Relaxed structures: Ag4Zn2TiGeSe8

In Ag4Zn2TiGeSe8, every Se atom was replaced by S or Te. Each began in the structure of Ag4Zn2TiGeSe8, and the atoms and the lattice relaxed within its symmetry.

Ag4Zn2TiGeSe8 (C2), relaxed in r2SCAN (VASP):
{"group": "C2", "cell": {"a": 8.472, "b": 11.096, "c": 8.48, "beta": 90.06}, "sites": [["Ag", "2a", 0, 0.5005, 0], ["Ag", "2b", 0, 0.0003, 0.5], ["Ag", "4c", 0.2429, 0.2495, 0.2402], ["Ge", "2b", 0, 0.5019, 0.5], ["Se", "4c", 0.0104, 0.6259, 0.2701], ["Se", "4c", 0.0175, 0.1209, 0.768], ["Se", "4c", 0.2303, 0.3779, 0.5043], ["Se", "4c", 0.2332, 0.8752, 0.0224], ["Ti", "2a", 0, 0.9975, 0], ["Zn", "4c", 0.2484, 0.2505, 0.7394]]}

Ag4Zn2TiGeS8 (C2), relaxed in PBEsol (GPAW):
{"group": "C2", "cell": {"a": 7.96, "b": 10.571, "c": 7.97, "beta": 90.08}, "sites": [["Ag", "2a", 0, 0.5001, 0], ["Ag", "2b", 0, 0.0004, 0.5], ["Ag", "4c", 0.2439, 0.2503, 0.2382], ["Ge", "2b", 0, 0.5017, 0.5], ["S", "4c", 0.0108, 0.6252, 0.27], ["S", "4c", 0.0162, 0.1213, 0.7672], ["S", "4c", 0.2303, 0.378, 0.5037], ["S", "4c", 0.2338, 0.8755, 0.0237], ["Ti", "2a", 0, 0.9977, 0], ["Zn", "4c", 0.2477, 0.2499, 0.7388]]}

Ag4Zn2TiGeTe8 (C2), relaxed in PBEsol (GPAW):
{"group": "C2", "cell": {"a": 8.835, "b": 12.072, "c": 8.837, "beta": 90.02}, "sites": [["Ag", "2a", 0, 0.5002, 0], ["Ag", "2b", 0, 0.9973, 0.5], ["Ag", "4c", 0.245, 0.2499, 0.2547], ["Ge", "2a", 0, 0.9977, 0], ["Te", "4c", 0.0059, 0.8712, 0.2417], ["Te", "4c", 0.0094, 0.3783, 0.739], ["Te", "4c", 0.2415, 0.1242, 0.9992], ["Te", "4c", 0.2436, 0.6263, 0.4857], ["Ti", "2b", 0, 0.5046, 0.5], ["Zn", "4c", 0.2462, 0.2501, 0.7585]]}

Ag4Zn2TiGeS8 (C2), held on the lattice of Ag4Zn2TiGeSe8, relaxed in r2SCAN (VASP):
{"group": "C2", "cell": {"a": 8.471, "b": 11.098, "c": 8.479, "beta": 90.05}, "sites": [["Ag", "2a", 0, 0.4935, 0], ["Ag", "2b", 0, 0.0052, 0.5], ["Ag", "4c", 0.2443, 0.251, 0.2454], ["Ge", "2b", 0, 0.502, 0.5], ["S", "4c", 0.017, 0.6218, 0.2807], ["S", "4c", 0.0199, 0.1203, 0.777], ["S", "4c", 0.2201, 0.3817, 0.5136], ["S", "4c", 0.2228, 0.8763, 0.0238], ["Ti", "2a", 0, 0.9981, 0], ["Zn", "4c", 0.2465, 0.2496, 0.7426]]}

Ag4Zn2TiGeS8 (C2), held on the lattice of Ag4Zn2TiGeSe8, relaxed in PBEsol (GPAW):
{"group": "C2", "cell": {"a": 8.339, "b": 11.12, "c": 8.345, "beta": 90.08}, "sites": [["Ag", "2a", 0, 0.4963, 0], ["Ag", "2b", 0, 0.0032, 0.5], ["Ag", "4c", 0.2451, 0.2502, 0.2445], ["Ge", "2b", 0, 0.5016, 0.5], ["S", "4c", 0.0137, 0.6225, 0.2748], ["S", "4c", 0.0167, 0.1205, 0.7735], ["S", "4c", 0.2256, 0.3802, 0.5101], ["S", "4c", 0.2268, 0.8768, 0.0203], ["Ti", "2a", 0, 0.9984, 0], ["Zn", "4c", 0.2465, 0.2501, 0.7436]]}
